Relaxed point defects in BiCs3O3 (P213)

Each is one defect in a periodic cell, named by the atoms that it adds and removes. Nearby atoms may have rearranged, and its site needn't be the most stable one. Unless it was free, the lattice is the bulk crystal's, which may come from another functional.

O in place of one Bi atom (Bi7Cs24O25, charge -2, atomic moments summing to 0.8 μB), loosely relaxed in r2SCAN+rVV10:
56
Lattice="9.1257 9.1257 0 9.1257 0 -9.1257 0 9.1257 -9.1257" pbc="T T T"
O 7.412 8.759 -15.917
Bi 16.093 15.858 -15.843
O 14.066 16.012 -15.491
Cs 12.689 12.623 -14.373
Cs 9 9.504 -13.394
O 15.918 11.745 -13.402
O 11.629 10.26 -13.303
Cs 9.334 13.318 -13.277
O 9.504 6.906 -11.943
Cs 6.639 6.532 -11.728
Bi 11.554 6.985 -11.585
O 11.81 13.986 -11.472
Bi 11.507 16.027 -11.544
O 6.38 9.317 -11.341
O 15.611 9.416 -11.29
Bi 15.848 11.484 -11.35
Bi 6.612 11.383 -11.142
O 8.768 2.347 -11.002
Cs 11.552 11.112 -10.832
O 8.604 11.45 -10.519
O 11.531 7.494 -9.566
O 2.358 7.286 -9.496
Cs 8.811 8.687 -9.478
Cs 9.396 14.01 -9.353
Cs 9.452 4.826 -9.34
O 5.413 11.6 -9.338
Cs 4.263 4.833 -8.839
O 6.864 6.319 -8.817
Cs 4.863 8.777 -8.824
Cs 14.052 8.914 -8.822
O 6.884 15.55 -8.768
Cs 13.209 4.95 -8.677
O 13.349 11.394 -7.267
Cs 7.303 11.554 -7.133
Cs 7.286 2.514 -7.007
O 10.146 3.47 -6.872
Bi 11.315 11.327 -6.893
Bi 6.983 6.639 -6.765
O 7.4 8.673 -6.821
O 10.938 13.369 -6.837
O 10.558 4.894 -6.717
Cs 2.1 7.145 -6.571
Cs 11.263 7.389 -6.603
O 4.933 6.723 -6.409
O 11.394 10.949 -4.854
Cs 4.96 0.346 -4.845
Cs 4.284 4.308 -4.79
Cs 4.939 9.215 -4.707
Cs 8.865 9.376 -4.272
Cs 0.321 4.244 -4.205
O 6.699 2.809 -4.135
O 9.446 6.904 -2.694
Cs 6.627 6.531 -2.413
O 2.752 4.927 -2.267
Cs 2.588 2.111 -1.958
Cs 8.897 8.891 -0.275

O in place of one Bi atom (Bi7Cs24O25, charge -4, atomic moments summing to 0.9 μB), loosely relaxed in r2SCAN+rVV10:
56
Lattice="9.1257 9.1257 0 9.1257 0 -9.1257 0 9.1257 -9.1257" pbc="T T T"
O 7.432 8.805 -16
O 11.448 13.366 -15.926
Bi 16.363 15.863 -15.88
O 14.441 15.781 -15.155
Cs 13.378 13.297 -14.008
Cs 9.517 13.508 -13.795
O 16.01 11.771 -13.401
Cs 8.822 9.401 -13.318
O 11.487 9.102 -12.681
O 9.447 6.802 -11.856
Bi 11.547 7.027 -11.676
Cs 6.688 6.472 -11.641
O 6.381 9.322 -11.456
O 15.644 9.326 -11.476
O 11.858 13.996 -11.51
Bi 11.482 16.031 -11.54
Bi 15.845 11.394 -11.376
Bi 6.643 11.397 -11.208
O 8.714 2.342 -10.833
Cs 11.473 11.021 -10.798
O 8.624 11.327 -10.488
O 11.58 7.609 -9.638
Cs 9.374 13.936 -9.459
O 11.39 16.348 -9.493
Cs 8.789 8.561 -9.324
O 5.47 11.462 -9.345
Cs 9.625 4.875 -9.08
Cs 14.1 8.794 -8.956
Cs 4.802 8.744 -8.936
Cs 4.154 4.848 -8.774
Cs 13.385 4.839 -8.842
O 6.737 6.234 -8.781
O 6.928 15.561 -8.784
O 13.3 11.264 -7.378
Cs 7.311 11.556 -7.238
Cs 7.048 2.524 -7.113
O 6.919 8.795 -6.868
Bi 11.277 11.18 -6.904
O 10.858 13.214 -6.891
Bi 6.82 6.711 -6.731
Cs 11.566 7.087 -6.69
O 8.968 6.626 -6.535
Cs 1.956 7.069 -6.492
O 4.571 6.792 -6.38
Cs 4.983 0.288 -4.886
Cs 4.745 9.456 -4.946
O 11.424 10.853 -4.864
Cs 4.258 4.262 -4.769
Cs 8.832 9.15 -4.525
O 6.86 2.735 -4.344
Cs 0.387 4.164 -4.101
O 9.435 6.829 -2.699
Cs 6.603 6.465 -2.543
O 2.724 4.741 -2.267
Cs 2.592 2.063 -1.927
Cs 8.884 8.834 -0.38

Cs in place of one O atom (Bi8Cs25O23, charge +1), relaxed in r2SCAN+rVV10:
56
Lattice="9.1257 9.1257 0 9.1257 0 -9.1257 0 9.1257 -9.1257" pbc="T T T"
O 11.719 13.011 -16.464
Bi 10.784 11.152 -15.969
O 7.254 8.793 -15.867
Bi 16.049 15.875 -15.884
O 13.993 15.904 -15.577
O 11.448 11.064 -13.953
Cs 13.334 13.485 -13.814
O 15.85 11.849 -13.485
Cs 8.765 9.454 -13.379
Cs 9.386 13.292 -13.325
O 9.342 6.954 -11.835
Cs 6.623 6.587 -11.633
Bi 11.387 7.101 -11.598
Bi 11.474 16.002 -11.503
O 15.549 9.486 -11.417
Bi 15.85 11.534 -11.422
O 11.82 13.964 -11.428
O 6.305 9.457 -11.3
Bi 6.66 11.498 -11.193
O 8.769 2.396 -11.089
Cs 11.552 11.141 -11.128
O 8.705 11.449 -10.879
O 11.438 7.483 -9.554
O 11.312 16.288 -9.466
Cs 9.431 4.803 -9.368
Cs 8.755 8.816 -9.411
Cs 9.35 13.98 -9.422
Cs 13.381 5.386 -9.164
Cs 4.718 8.434 -9.022
Cs 14.047 9 -8.863
Cs 4.243 4.746 -8.81
O 6.933 15.632 -8.819
O 6.901 6.356 -8.733
Cs 4.878 11.574 -7.621
O 13.43 11.393 -7.201
Cs 6.971 2.602 -6.962
O 7.043 8.941 -6.874
Bi 11.423 11.134 -6.927
O 10.83 13.127 -6.948
Cs 8.09 11.609 -6.783
Bi 6.908 6.863 -6.719
Cs 11.218 6.915 -6.668
Cs 1.989 6.97 -6.647
O 4.864 6.761 -6.404
O 11.333 10.875 -4.872
Cs 4.857 0.253 -4.801
Cs 4.255 4.311 -4.83
Cs 4.748 9.328 -4.746
Cs 0.354 4.354 -4.181
Cs 8.876 9.297 -4.213
O 6.689 2.804 -4.084
O 9.46 6.823 -2.832
Cs 6.69 6.652 -2.554
O 2.654 5.064 -2.431
Cs 2.479 2.135 -2.058
Cs 8.83 8.899 -0.244

Cs in place of one O atom (Bi8Cs25O23, charge +3), loosely relaxed in r2SCAN+rVV10:
56
Lattice="9.1257 9.1257 0 9.1257 0 -9.1257 0 9.1257 -9.1257" pbc="T T T"
O 11.274 12.98 -16.178
Bi 10.565 11.116 -16.007
O 7.368 8.852 -15.891
Bi 16.107 15.931 -15.844
O 14.057 15.968 -15.495
O 11.564 10.596 -14.351
Cs 13.341 13.724 -13.787
O 15.635 11.727 -13.636
Cs 8.806 9.304 -13.278
Cs 9.346 13.487 -13.34
Cs 6.693 6.57 -11.66
O 9.428 6.857 -11.733
Bi 11.437 16.169 -11.564
Bi 15.743 11.526 -11.538
O 11.785 14.121 -11.468
Bi 11.466 6.917 -11.392
O 6.515 9.458 -11.409
O 15.511 9.472 -11.382
Cs 11.598 11.273 -11.181
Bi 6.775 11.505 -11.207
O 17.786 11.571 -11.222
O 8.832 11.53 -10.932
O 2.202 7.421 -9.531
Cs 9.45 14.122 -9.487
Cs 9.308 4.81 -9.39
Cs 8.862 8.842 -9.403
O 11.446 7.208 -9.344
Cs 4.829 8.588 -9.226
Cs 4.28 4.85 -8.86
Cs 13.388 5.013 -8.868
O 6.875 6.475 -8.815
Cs 13.999 8.901 -8.84
O 6.899 15.564 -8.753
O 13.514 11.446 -7.236
Cs 8.161 11.847 -7.094
O 6.962 9.056 -6.969
Bi 11.491 11.204 -7.003
O 10.88 13.189 -6.997
Cs 6.953 2.596 -6.933
Bi 6.882 6.972 -6.805
Cs 4.959 11.115 -6.818
Cs 2 6.987 -6.713
Cs 11.224 7.148 -6.594
O 4.847 6.821 -6.479
O 11.342 10.862 -4.971
Cs 4.902 0.312 -4.801
Cs 4.266 4.342 -4.808
Cs 4.695 8.857 -4.4
Cs 8.742 9.38 -4.369
Cs 0.372 4.335 -4.214
O 6.78 2.901 -4.083
O 9.411 6.919 -2.843
Cs 6.661 6.497 -2.396
O 2.698 4.878 -2.272
Cs 2.392 2.039 -2.171
Cs 8.694 8.909 -0.393

Cs in place of one O atom (Bi8Cs25O23, charge -1), relaxed in r2SCAN+rVV10:
56
Lattice="9.1257 9.1257 0 9.1257 0 -9.1257 0 9.1257 -9.1257" pbc="T T T"
O 16.103 15.897 -18.023
O 11.778 12.88 -16.556
O 7.251 8.811 -15.866
Bi 10.849 11.036 -15.935
Bi 16.004 15.838 -15.91
O 13.931 16.08 -15.597
Cs 13.414 13.464 -14.037
O 11.438 11.12 -13.868
Cs 8.764 9.406 -13.395
O 15.882 11.957 -13.372
Cs 9.455 13.286 -13.401
O 9.363 6.949 -11.739
Cs 6.672 6.557 -11.636
Bi 11.421 7.078 -11.525
O 11.9 13.979 -11.492
Bi 11.488 16.006 -11.529
O 15.522 9.542 -11.419
Bi 6.726 11.647 -11.27
Bi 15.83 11.587 -11.333
O 6.204 9.627 -11.094
Cs 11.588 11.157 -11.138
O 8.753 2.444 -11.024
O 8.772 11.435 -10.966
O 11.392 7.506 -9.479
O 11.246 16.213 -9.482
Cs 8.723 8.868 -9.377
Cs 9.287 13.994 -9.434
Cs 9.522 4.777 -9.279
Cs 13.487 5.473 -9.101
Cs 4.721 8.179 -9.003
Cs 4.169 4.638 -8.778
Cs 14.033 9.031 -8.829
O 6.917 6.24 -8.679
Cs 4.796 11.402 -8.227
O 13.36 11.382 -7.121
Cs 6.985 2.549 -7.034
O 10.758 13.071 -6.966
Bi 11.332 11.066 -6.851
O 7.001 8.859 -6.85
Cs 7.908 11.719 -6.787
Bi 6.912 6.782 -6.664
Cs 11.208 7.014 -6.653
Cs 1.962 6.894 -6.64
O 4.863 6.66 -6.353
Cs 4.264 4.23 -4.76
Cs 4.764 9.426 -4.824
O 11.361 10.889 -4.78
Cs 4.915 0.28 -4.749
O 6.803 2.732 -4.205
Cs 0.347 4.359 -4.165
Cs 8.839 9.385 -4.202
O 9.493 6.821 -2.939
Cs 6.706 6.733 -2.565
O 2.637 5.022 -2.385
Cs 2.456 2.129 -2.02
Cs 8.851 8.954 -0.193

Cs in place of one O atom (Bi8Cs25O23, charge +2, atomic moments summing to 0.6 μB), relaxed in r2SCAN+rVV10:
56
Lattice="9.1257 9.1257 0 9.1257 0 -9.1257 0 9.1257 -9.1257" pbc="T T T"
Bi 10.697 11.272 -16.022
O 11.272 13.243 -15.952
O 7.325 8.813 -15.902
Bi 16.084 15.899 -15.838
O 14.037 15.963 -15.494
O 11.681 10.633 -14.324
Cs 13.359 13.706 -13.781
O 15.734 11.741 -13.606
Cs 8.843 9.364 -13.355
Cs 9.33 13.483 -13.384
O 9.443 6.859 -11.766
Cs 6.71 6.589 -11.675
Bi 11.443 16.162 -11.587
Bi 15.754 11.526 -11.516
O 11.76 14.109 -11.495
Bi 11.476 6.884 -11.402
O 6.507 9.443 -11.423
O 15.512 9.47 -11.37
Cs 11.592 11.261 -11.261
Bi 6.758 11.49 -11.211
O 17.789 11.565 -11.151
O 8.812 11.513 -10.914
O 2.214 7.376 -9.551
Cs 9.462 14.123 -9.532
O 11.446 7.205 -9.36
Cs 8.859 8.829 -9.429
Cs 9.329 4.802 -9.349
Cs 4.799 8.597 -9.219
Cs 4.247 4.833 -8.866
Cs 13.351 4.97 -8.832
O 6.863 6.445 -8.826
Cs 13.986 8.884 -8.831
O 6.89 15.511 -8.745
O 13.461 11.443 -7.242
Cs 8.15 11.904 -7.16
Cs 6.965 2.579 -6.975
O 6.978 9.028 -6.991
Bi 11.451 11.173 -6.986
O 10.83 13.163 -7.025
Bi 6.869 6.948 -6.818
Cs 4.982 11.09 -6.789
Cs 1.983 7.029 -6.732
Cs 11.197 7.1 -6.578
O 4.828 6.813 -6.503
O 11.354 10.904 -4.937
Cs 4.9 0.316 -4.813
Cs 4.251 4.32 -4.819
Cs 4.68 8.832 -4.394
Cs 8.741 9.403 -4.386
Cs 0.364 4.297 -4.21
O 6.752 2.888 -4.085
O 9.414 6.964 -2.855
Cs 6.675 6.511 -2.381
O 2.68 4.84 -2.255
Cs 2.393 2.016 -2.126
Cs 8.733 8.931 -0.346

Cs in place of one O atom (Bi8Cs25O23, charge -2, atomic moments summing to 0.3 μB), loosely relaxed in r2SCAN+rVV10:
56
Lattice="9.1257 9.1257 0 9.1257 0 -9.1257 0 9.1257 -9.1257" pbc="T T T"
O 16.032 15.842 -17.998
O 11.691 13.13 -16.175
Bi 10.838 11.084 -16.093
O 7.172 8.875 -15.907
Bi 16.038 15.87 -15.887
O 13.971 16.033 -15.511
O 11.564 11.084 -13.9
Cs 13.379 13.526 -13.844
O 15.823 11.75 -13.538
Cs 8.823 9.5 -13.404
Cs 9.482 13.241 -13.434
O 9.384 6.927 -11.796
Cs 6.687 6.604 -11.666
Bi 11.421 7.049 -11.516
Bi 15.738 11.533 -11.476
Bi 11.442 16.053 -11.539
O 15.491 9.473 -11.417
O 11.832 14.033 -11.432
O 6.488 9.372 -11.289
Cs 11.58 11.18 -11.175
Bi 6.664 11.481 -11.102
O 17.769 11.587 -11.126
O 8.816 11.416 -11.031
O 11.436 7.397 -9.471
Cs 9.284 13.975 -9.495
O 11.266 16.326 -9.504
Cs 8.771 8.868 -9.43
Cs 9.5 4.747 -9.295
Cs 17.916 9.006 -9.308
Cs 13.446 5.216 -9.07
Cs 4.709 8.502 -9.114
Cs 4.195 4.748 -8.821
Cs 14.05 8.973 -8.829
O 6.884 6.302 -8.73
Cs 4.95 11.452 -7.423
O 13.491 11.427 -7.119
Bi 11.463 11.111 -6.985
O 10.874 13.11 -7.001
Cs 7.062 2.626 -6.909
O 6.899 8.917 -6.901
Cs 8.181 11.643 -6.921
Bi 6.833 6.841 -6.732
Cs 1.941 6.97 -6.702
Cs 11.253 6.891 -6.622
O 4.797 6.687 -6.431
O 11.269 10.831 -4.931
Cs 4.954 0.33 -4.763
Cs 4.255 4.237 -4.753
Cs 4.637 9.249 -4.703
Cs 8.749 9.322 -4.259
Cs 0.295 4.365 -4.222
O 6.794 2.965 -4.018
O 9.436 6.846 -2.899
Cs 6.689 6.601 -2.52
O 2.623 5.006 -2.386
Cs 2.348 2.055 -2.102

Cs in place of one Bi atom (Bi7Cs25O24, charge -2), relaxed in r2SCAN+rVV10:
56
Lattice="9.1257 9.1257 0 9.1257 0 -9.1257 0 9.1257 -9.1257" pbc="T T T"
Cs 11.059 11.046 -16.328
O 7.352 8.811 -15.955
Bi 16.117 15.888 -15.875
O 14.093 15.969 -15.49
Cs 13.218 13.211 -14.162
O 11.371 10.728 -13.643
Cs 8.897 9.444 -13.377
Cs 9.538 13.307 -13.44
O 15.968 11.887 -13.292
O 9.476 6.893 -11.934
Cs 6.618 6.616 -11.64
Bi 11.524 6.97 -11.586
Bi 11.511 16.115 -11.485
O 6.333 9.468 -11.369
O 11.897 14.091 -11.413
O 15.544 9.454 -11.344
Bi 6.663 11.519 -11.283
Bi 15.885 11.501 -11.268
Cs 11.601 11.168 -11.063
O 8.807 2.297 -10.906
O 8.674 11.461 -10.804
O 11.457 7.441 -9.574
Cs 9.441 4.879 -9.362
O 2.294 7.34 -9.437
Cs 8.806 8.804 -9.446
Cs 9.405 13.961 -9.41
Cs 4.26 4.882 -8.827
O 6.89 6.327 -8.783
Cs 13.96 8.842 -8.85
Cs 4.879 8.892 -8.819
O 6.915 15.544 -8.795
Cs 13.309 4.808 -8.721
O 4.618 11.359 -7.549
O 13.381 11.376 -7.26
Cs 7.195 11.606 -7.082
Cs 7.089 2.538 -7.027
O 10.717 4.598 -6.894
Bi 11.331 11.32 -6.932
O 10.99 13.367 -6.883
O 7.448 8.674 -6.792
Bi 6.972 6.663 -6.734
Cs 2.099 7.076 -6.587
Cs 11.169 7.178 -6.643
O 4.921 6.782 -6.379
Cs 4.818 9.531 -4.951
Cs 4.886 0.301 -4.87
O 11.378 10.991 -4.881
Cs 4.306 4.302 -4.824
Cs 8.848 9.403 -4.294
O 6.783 2.75 -4.208
Cs 0.303 4.257 -4.245
O 9.466 6.916 -2.716
Cs 6.62 6.614 -2.512
O 2.747 4.918 -2.349
Cs 2.531 2.099 -2.045
Cs 8.801 8.8 -0.329

Cs in place of one Bi atom (Bi7Cs25O24, charge -1, atomic moments summing to 0.8 μB), relaxed in r2SCAN+rVV10:
56
Lattice="9.1257 9.1257 0 9.1257 0 -9.1257 0 9.1257 -9.1257" pbc="T T T"
Cs 11.086 11.076 -16.298
O 7.352 8.799 -15.939
Bi 16.104 15.88 -15.873
O 14.074 15.955 -15.493
Cs 13.278 13.274 -14.093
O 11.383 10.789 -13.7
Cs 8.864 9.422 -13.379
Cs 9.493 13.343 -13.395
O 15.958 11.885 -13.308
O 9.474 6.891 -11.916
Cs 6.615 6.61 -11.647
Bi 11.522 6.967 -11.572
Bi 11.512 16.104 -11.492
O 6.351 9.462 -11.371
O 15.543 9.457 -11.36
O 11.891 14.074 -11.421
Bi 6.677 11.512 -11.285
Bi 15.88 11.505 -11.279
Cs 11.597 11.181 -11.071
O 8.799 2.313 -10.904
O 8.694 11.463 -10.824
O 11.464 7.42 -9.554
Cs 9.417 4.879 -9.399
O 2.31 7.346 -9.447
Cs 8.813 8.809 -9.442
Cs 9.395 13.97 -9.4
Cs 13.971 8.853 -8.86
Cs 4.265 4.873 -8.829
Cs 13.347 4.857 -8.767
O 6.887 6.345 -8.788
Cs 4.88 8.855 -8.838
O 6.898 15.54 -8.793
O 4.563 11.369 -7.484
O 13.37 11.369 -7.275
Cs 7.189 11.597 -7.071
Cs 7.069 2.523 -7.033
O 10.769 4.555 -6.879
Bi 11.324 11.314 -6.94
O 10.976 13.358 -6.888
O 7.428 8.693 -6.789
Bi 6.971 6.675 -6.738
Cs 2.093 7.057 -6.601
Cs 11.18 7.181 -6.648
O 4.924 6.795 -6.381
Cs 4.877 0.296 -4.865
Cs 4.861 9.489 -4.915
O 11.371 10.975 -4.894
Cs 4.305 4.298 -4.828
Cs 0.301 4.261 -4.253
Cs 8.857 9.392 -4.285
O 6.797 2.745 -4.205
O 9.467 6.9 -2.717
Cs 6.617 6.613 -2.514
O 2.748 4.919 -2.333
Cs 2.52 2.091 -2.069
Cs 8.803 8.802 -0.326

Bi in place of one O atom (Bi9Cs24O23, charge +1), relaxed in r2SCAN+rVV10:
56
Lattice="9.1257 9.1257 0 9.1257 0 -9.1257 0 9.1257 -9.1257" pbc="T T T"
O 11.581 12.96 -16.229
O 7.355 8.916 -15.883
Bi 16.136 15.995 -15.88
Bi 10.603 11.085 -15.691
O 14.077 16.004 -15.573
Cs 13.444 13.451 -13.912
O 11.275 10.899 -13.781
O 15.911 11.902 -13.39
Cs 8.653 9.339 -13.215
Cs 9.339 13.354 -13.164
O 9.368 6.86 -11.772
Cs 6.638 6.487 -11.602
Bi 11.417 7.066 -11.587
O 11.856 13.975 -11.473
Bi 11.551 16.026 -11.508
O 15.577 9.491 -11.411
O 6.358 9.407 -11.299
Bi 15.858 11.542 -11.346
Bi 6.623 11.468 -11.152
O 8.771 2.425 -11.002
Cs 11.55 11.165 -11.02
O 8.673 11.479 -10.804
O 2.348 7.198 -9.463
O 11.496 7.454 -9.539
Cs 9.564 4.768 -9.385
Cs 8.802 8.768 -9.381
Cs 9.371 14.029 -9.363
Cs 13.546 5.404 -9.109
Cs 4.963 8.44 -8.928
Cs 14.066 9.019 -8.896
Cs 4.269 4.782 -8.838
O 7.019 15.74 -8.811
O 6.975 6.231 -8.701
Bi 3.855 11.439 -8.033
O 13.321 11.369 -7.338
Bi 11.276 11.282 -7.076
Cs 6.887 2.608 -6.967
Cs 7.504 11.553 -6.96
O 10.905 13.317 -6.913
O 7.328 8.706 -6.76
Bi 7.023 6.657 -6.667
Cs 11.277 7.107 -6.664
Cs 2.108 7.016 -6.642
O 4.98 6.72 -6.332
O 11.261 10.809 -5.076
Cs 4.825 0.309 -4.837
Cs 4.236 4.29 -4.834
Cs 4.86 9.382 -4.8
Cs 0.28 4.33 -4.303
Cs 8.859 9.342 -4.267
O 6.683 2.775 -4.057
O 9.515 6.879 -2.768
Cs 6.712 6.71 -2.572
O 2.728 5.046 -2.421
Cs 2.421 2.083 -2.342
Cs 8.926 8.922 -0.317

Bi in place of one O atom (Bi9Cs24O23, charge +3), loosely relaxed in r2SCAN+rVV10:
56
Lattice="9.1257 9.1257 0 9.1257 0 -9.1257 0 9.1257 -9.1257" pbc="T T T"
O 11.719 12.8 -16.491
O 7.426 8.943 -15.875
Bi 10.613 10.983 -15.936
Bi 16.154 16.023 -15.87
O 14.097 16.036 -15.554
O 11.252 10.929 -14.031
Cs 13.419 13.518 -13.893
O 15.844 11.958 -13.393
Cs 8.7 9.335 -13.216
Cs 9.309 13.343 -13.219
O 9.41 6.892 -11.755
Cs 6.683 6.432 -11.636
Bi 11.46 7.061 -11.555
O 15.545 9.501 -11.454
O 11.818 13.943 -11.528
Bi 11.509 16 -11.549
Bi 15.86 11.547 -11.358
O 6.401 9.347 -11.326
Cs 11.535 11.146 -11.092
Bi 6.602 11.38 -11.081
O 8.776 2.419 -11.032
O 8.627 11.491 -10.721
O 11.536 7.498 -9.519
O 11.419 16.297 -9.505
Cs 9.505 4.831 -9.389
Cs 8.815 8.752 -9.351
Cs 9.37 14.043 -9.378
Cs 13.541 5.431 -9.053
Cs 4.913 8.315 -9.052
Cs 14.092 9.06 -8.885
Cs 4.246 4.732 -8.842
O 7.003 15.742 -8.796
O 6.961 6.251 -8.692
Bi 4.138 11.383 -7.853
O 13.34 11.37 -7.23
Cs 6.874 2.638 -6.893
Bi 11.31 11.251 -6.946
Cs 7.674 11.628 -6.947
O 10.856 13.262 -6.915
O 7.168 8.827 -6.817
Bi 6.973 6.756 -6.675
Cs 2.079 6.974 -6.661
Cs 11.296 7.196 -6.658
O 4.929 6.741 -6.365
O 11.28 10.864 -4.916
Cs 4.832 0.292 -4.791
Cs 4.21 4.347 -4.795
Cs 4.865 9.364 -4.776
Cs 0.304 4.339 -4.253
Cs 8.837 9.344 -4.275
O 6.604 2.839 -3.927
O 9.479 6.842 -2.825
Cs 6.678 6.669 -2.578
O 2.734 5.032 -2.332
Cs 2.441 2.113 -2.204
Cs 8.864 8.86 -0.391

Bi in place of one O atom (Bi9Cs24O23, charge -1), loosely relaxed in r2SCAN+rVV10:
56
Lattice="9.1257 9.1257 0 9.1257 0 -9.1257 0 9.1257 -9.1257" pbc="T T T"
O 7.276 8.873 -15.904
Bi 16.087 15.956 -15.865
Bi 10.808 11.515 -15.81
O 14.043 16.015 -15.518
Cs 13.337 13.471 -13.961
O 11.319 11.079 -13.808
Cs 8.803 9.457 -13.408
O 15.951 11.913 -13.35
Cs 9.264 13.389 -13.164
O 9.463 6.92 -11.98
Cs 6.778 6.427 -11.789
Bi 11.498 7.103 -11.659
Bi 11.471 15.999 -11.474
O 6.447 9.309 -11.447
O 15.568 9.508 -11.35
O 11.81 13.962 -11.409
Bi 15.863 11.56 -11.312
Bi 6.615 11.378 -11.222
Cs 11.517 11.155 -11.1
O 8.774 2.418 -10.959
O 8.652 11.412 -10.771
O 11.457 7.536 -9.627
Cs 8.771 8.719 -9.452
Cs 9.616 4.813 -9.389
O 11.374 16.256 -9.434
Cs 9.315 13.975 -9.335
Cs 5.019 8.124 -9.191
Cs 13.392 5.361 -8.951
Cs 14.021 8.997 -8.876
Cs 4.252 4.695 -8.827
O 6.954 15.687 -8.793
O 7.072 6.075 -8.69
Bi 4.155 11.138 -8.027
O 13.337 11.34 -7.298
Cs 7.005 2.595 -7.005
Bi 11.285 11.279 -7.043
Cs 7.543 11.436 -6.944
O 10.95 13.325 -6.925
Bi 7.061 6.536 -6.652
Cs 2.177 7.159 -6.656
O 7.583 8.544 -6.716
O 10.688 4.507 -6.566
Cs 11.118 7.222 -6.617
O 5.004 6.712 -6.391
O 11.26 10.872 -5.024
Cs 4.286 4.28 -4.857
Cs 4.815 0.299 -4.846
Cs 4.884 9.383 -4.818
Cs 0.358 4.29 -4.316
Cs 8.869 9.356 -4.176
O 6.689 2.705 -4.138
O 9.43 6.89 -2.692
O 2.797 5.081 -2.459
Cs 6.632 6.696 -2.491
Cs 2.475 2.125 -2.229
Cs 8.94 8.954 -0.213

Bi in place of one O atom (Bi9Cs24O23, charge -3), loosely relaxed in r2SCAN+rVV10:
56
Lattice="9.1257 9.1257 0 9.1257 0 -9.1257 0 9.1257 -9.1257" pbc="T T T"
O 7.193 8.873 -16.017
Bi 16.112 15.951 -15.937
O 14.062 15.964 -15.657
Bi 10.877 11.02 -14.881
Cs 13.535 13.591 -13.963
O 11.371 9.314 -13.563
O 15.989 11.954 -13.395
Cs 8.497 9.125 -13.328
Cs 9.175 13.626 -13.2
O 9.43 6.774 -11.867
Bi 11.495 7.073 -11.77
Cs 6.705 6.402 -11.495
O 11.844 14.023 -11.512
Bi 11.584 16.08 -11.501
O 15.587 9.549 -11.38
Bi 15.929 11.584 -11.353
O 6.322 9.337 -11.349
Cs 11.492 11.09 -11.239
Bi 6.601 11.394 -11.165
O 8.837 2.377 -11.034
O 8.627 11.398 -10.696
O 11.587 7.59 -9.727
O 2.384 7.174 -9.463
Cs 8.829 8.641 -9.48
Cs 9.464 14.009 -9.387
Cs 9.689 4.765 -9.292
Cs 13.525 5.407 -9.199
Cs 5.018 8.359 -8.894
Cs 14.07 9.061 -8.92
O 7.076 15.633 -8.852
Cs 4.294 4.811 -8.776
O 7.023 6.109 -8.754
Bi 3.737 11.449 -7.826
O 13.394 11.38 -7.316
Bi 11.33 11.278 -7.12
Cs 7.435 11.426 -7.08
Cs 7.232 2.653 -6.945
O 10.919 13.292 -6.919
O 7.651 8.577 -6.827
Bi 7.182 6.499 -6.672
Cs 11.186 7.42 -6.74
O 9.252 5.589 -6.649
Cs 2.105 7.208 -6.566
O 4.876 6.71 -6.492
O 11.281 10.757 -5.123
Cs 5.059 9.247 -4.955
Cs 4.834 0.326 -4.915
Cs 4.348 4.356 -4.944
Cs 0.376 4.283 -4.329
Cs 8.896 9.36 -4.268
O 6.686 2.682 -4.075
O 9.534 7.055 -2.638
O 2.842 5.015 -2.535
Cs 6.743 6.816 -2.519
Cs 2.549 2.157 -2.309
Cs 9.13 9.063 -0.119

Bi in place of one O atom (Bi9Cs24O23, charge +2, atomic moments summing to 0.7 μB), loosely relaxed in r2SCAN+rVV10:
56
Lattice="9.1257 9.1257 0 9.1257 0 -9.1257 0 9.1257 -9.1257" pbc="T T T"
O 11.634 12.845 -16.362
O 7.394 8.935 -15.882
Bi 16.15 16.011 -15.88
Bi 10.523 11.038 -15.77
O 14.091 16.007 -15.566
O 11.27 10.895 -13.912
Cs 13.435 13.479 -13.908
O 15.875 11.914 -13.411
Cs 8.661 9.319 -13.2
Cs 9.317 13.354 -13.166
O 9.388 6.861 -11.757
Cs 6.655 6.47 -11.622
Bi 11.439 7.046 -11.571
O 11.856 13.971 -11.5
Bi 11.534 16.023 -11.522
O 15.563 9.493 -11.444
Bi 15.86 11.543 -11.365
O 6.384 9.386 -11.314
Bi 6.613 11.444 -11.135
O 8.775 2.418 -11.024
Cs 11.527 11.17 -11.04
O 8.657 11.495 -10.786
O 2.339 7.202 -9.477
O 11.516 7.452 -9.528
Cs 9.495 4.815 -9.414
Cs 8.811 8.776 -9.376
Cs 9.383 14.035 -9.352
Cs 13.56 5.417 -9.08
Cs 4.973 8.364 -8.996
Cs 14.077 9.042 -8.9
Cs 4.252 4.753 -8.826
O 7.013 15.744 -8.809
O 6.961 6.255 -8.702
Bi 3.969 11.392 -7.889
O 13.314 11.358 -7.301
Bi 11.279 11.272 -7.005
Cs 7.546 11.588 -6.973
Cs 6.849 2.623 -6.928
O 10.892 13.302 -6.893
O 7.259 8.771 -6.786
Bi 7.013 6.71 -6.674
Cs 11.297 7.19 -6.68
Cs 2.103 6.991 -6.641
O 4.973 6.738 -6.335
O 11.29 10.848 -4.987
Cs 4.83 0.304 -4.816
Cs 4.239 4.315 -4.806
Cs 4.878 9.381 -4.801
Cs 0.299 4.324 -4.273
Cs 8.877 9.349 -4.266
O 6.671 2.784 -4.025
O 9.498 6.86 -2.773
Cs 6.692 6.691 -2.575
O 2.733 5.022 -2.365
Cs 2.429 2.108 -2.298
Cs 8.888 8.887 -0.364
